Relaxed surfaces of Si3Fe2Mn (Cmmm)

Miller indices refer to the conventional cell with roughly a = 3.9 Å, b = 11.7 Å, c = 2.8 Å. A slab's termination, or an adsorbate's site, needn't be the most stable one. Unless it was free, the lattice is the bulk crystal's, which may come from another functional.

A (010) slab (4 Fe, 2 Mn and 6 Si atoms, net moment 1.2 μB), relaxed in r2SCAN with the first 4 atoms held:
12
Lattice="2.7198 0 0 0 3.8883 0 0 0 23.9913" pbc="T T F"
Si 0 0 11.023
Fe 1.36 1.944 11.005
Mn 1.36 0 12.968
Si 0 1.944 12.968
Si 0 0 7.028
Mn 1.36 1.944 7.086
Fe 1.36 0 9.064
Si 0 1.944 9.127
Si 0 0 14.912
Fe 1.36 1.944 14.934
Fe 1.36 0 16.897
Si 0 1.944 16.911

A (100) slab (12 Fe, 6 Mn and 18 Si atoms, net moment 2.3 μB), relaxed in r2SCAN:
36
Lattice="2.7198 0 0 0 11.6558 0 0 0 24.0008" pbc="T T F"
Si 0 0 6.982
Si 0 3.785 7.035
Mn 1.36 5.828 7.021
Si 0 7.871 7.035
Fe 1.36 1.885 7.114
Fe 1.36 9.771 7.114
Fe 1.36 3.899 9.039
Fe 1.36 7.757 9.039
Mn 1.36 0 9.116
Si 0 2.004 9.085
Si 0 5.828 9.127
Si 0 9.652 9.085
Fe 1.36 1.981 11.012
Si 0 3.901 11.021
Mn 1.36 5.828 11.033
Si 0 7.755 11.021
Fe 1.36 9.675 11.012
Si 0 0 11.084
Si 0 5.828 12.917
Mn 1.36 0 12.968
Si 0 1.927 12.979
Fe 1.36 3.847 12.989
Fe 1.36 7.809 12.989
Si 0 9.729 12.979
Si 0 0 14.874
Si 0 3.824 14.915
Mn 1.36 5.828 14.884
Si 0 7.832 14.915
Fe 1.36 1.929 14.962
Fe 1.36 9.726 14.962
Fe 1.36 3.943 16.887
Fe 1.36 7.713 16.887
Mn 1.36 0 16.979
Si 0 2.043 16.966
Si 0 5.828 17.019
Si 0 9.613 16.966

A (131) slab (12 Fe, 6 Mn and 18 Si atoms, net moment 10 μB), relaxed in r2SCAN:
36
Lattice="4.7451 0 0 -0.0342 6.7187 0 0 0 23.9661" pbc="T T F"
Si 1.864 1.018 6.922
Si 4.645 3.616 6.859
Mn 2.298 3.358 7.028
Fe 4.225 1.278 7.129
Si 3.26 5.691 7.058
Fe 0.882 5.675 7.161
Mn 0.858 2.307 8.932
Si 0.076 0.008 9.101
Fe 2.46 0.073 9.084
Si 3.221 2.297 9.11
Fe 3.996 4.52 9.077
Si 1.64 4.588 9.095
Si 1.689 1.163 11.033
Mn 4.077 1.202 10.995
Si 0.061 3.425 11.017
Fe 2.425 3.428 11.01
Fe 0.843 5.628 11.016
Si 3.223 5.674 11.024
Si 0.075 0.076 12.933
Fe 0.886 2.329 12.95
Si 3.252 2.284 12.942
Si 1.669 4.533 12.949
Mn 2.433 0.037 12.971
Fe 4.05 4.53 12.956
Si 1.688 1.231 14.865
Fe 4.049 1.166 14.882
Si 0.09 3.369 14.871
Fe 2.479 3.437 14.889
Si 3.254 5.661 14.857
Mn 0.872 5.651 15.034
Fe 0.848 2.282 16.805
Fe 2.25 6.679 16.837
Si 3.215 2.266 16.909
Mn 4.177 4.6 16.938
Si 4.645 0.221 17.044
Si 1.83 4.341 17.107

A (151) slab (28 Fe, 14 Mn and 42 Si atoms, net moment 9.1 μB), relaxed in r2SCAN:
84
Lattice="4.7451 0 0 -1.6957 16.1256 0 0 0 25.5565" pbc="T T F"
Mn 0.383 16.109 6.811
Si 4.449 0.015 6.982
Si 3.193 2.195 7.623
Si -0.302 10.151 7.597
Fe 0.805 2.08 7.693
Fe 2.07 10.229 7.705
Si 1.706 4.186 7.93
Fe 4.056 4.406 8.126
Fe 0.763 12.348 8.146
Si 3.155 12.305 8.097
Mn 2.114 6.482 8.489
Si -0.26 6.719 8.602
Mn -0.921 14.544 8.609
Si 1.437 14.627 8.663
Si 1.63 0.633 9.322
Fe 4.002 0.618 9.307
Fe 0.759 8.738 9.29
Si 3.112 8.682 9.253
Si 0.019 2.814 9.814
Fe 2.38 2.806 9.799
Fe -0.847 10.84 9.831
Si 1.534 10.886 9.942
Mn 0.834 5.063 10.232
Si 3.187 4.994 10.338
Mn 2.384 13.097 10.29
Si -0.006 13.004 10.382
Si 1.561 7.188 10.916
Fe 3.947 7.165 10.911
Fe 0.709 15.217 10.875
Si 3.082 15.24 10.935
Fe 0.822 1.244 11.431
Si 3.199 1.286 11.429
Fe 2.351 9.298 11.448
Si -0.03 9.339 11.461
Mn 4.01 3.471 11.929
Si 1.623 3.449 11.958
Mn 0.76 11.517 12
Si 3.132 11.504 11.982
Si 0.006 5.619 12.497
Fe 2.373 5.634 12.49
Fe -0.831 13.702 12.515
Si 1.538 13.677 12.491
Fe 2.288 15.831 13.041
Fe 0.779 7.774 13.066
Si 3.146 7.788 13.06
Si -0.081 15.856 13.066
Si 0.02 1.903 13.575
Mn 2.392 1.891 13.557
Mn -0.858 9.936 13.628
Si 1.529 9.958 13.599
Fe 0.801 4.109 14.108
Si 3.182 4.068 14.095
Si -0.047 12.122 14.128
Fe 2.33 12.164 14.125
Si 1.591 6.22 14.64
Fe 3.951 6.242 14.646
Si 3.119 14.293 14.622
Fe 0.747 14.316 14.682
Si 3.158 0.404 15.175
Si -0.035 8.414 15.218
Mn 0.768 0.311 15.267
Mn 2.318 8.344 15.324
Si 1.618 2.522 15.614
Fe 3.999 2.567 15.725
Si 3.133 10.593 15.743
Fe 0.772 10.602 15.757
Fe -0.85 12.789 16.25
Si 1.523 12.774 16.235
Si 0.04 4.726 16.303
Fe 2.393 4.669 16.267
Si 0.019 14.906 16.893
Mn 2.377 14.989 16.947
Si 3.412 6.688 16.955
Mn 1.038 6.925 17.068
Fe 2.389 1.059 17.41
Fe -0.904 9.002 17.431
Si -0.003 1.102 17.459
Si 1.446 9.221 17.627
Fe 1.082 3.179 17.852
Si -0.041 11.213 17.934
Fe 2.347 11.327 17.864
Si 3.454 3.256 17.96
Si -1.297 13.392 18.575
Mn 1.073 13.424 18.746
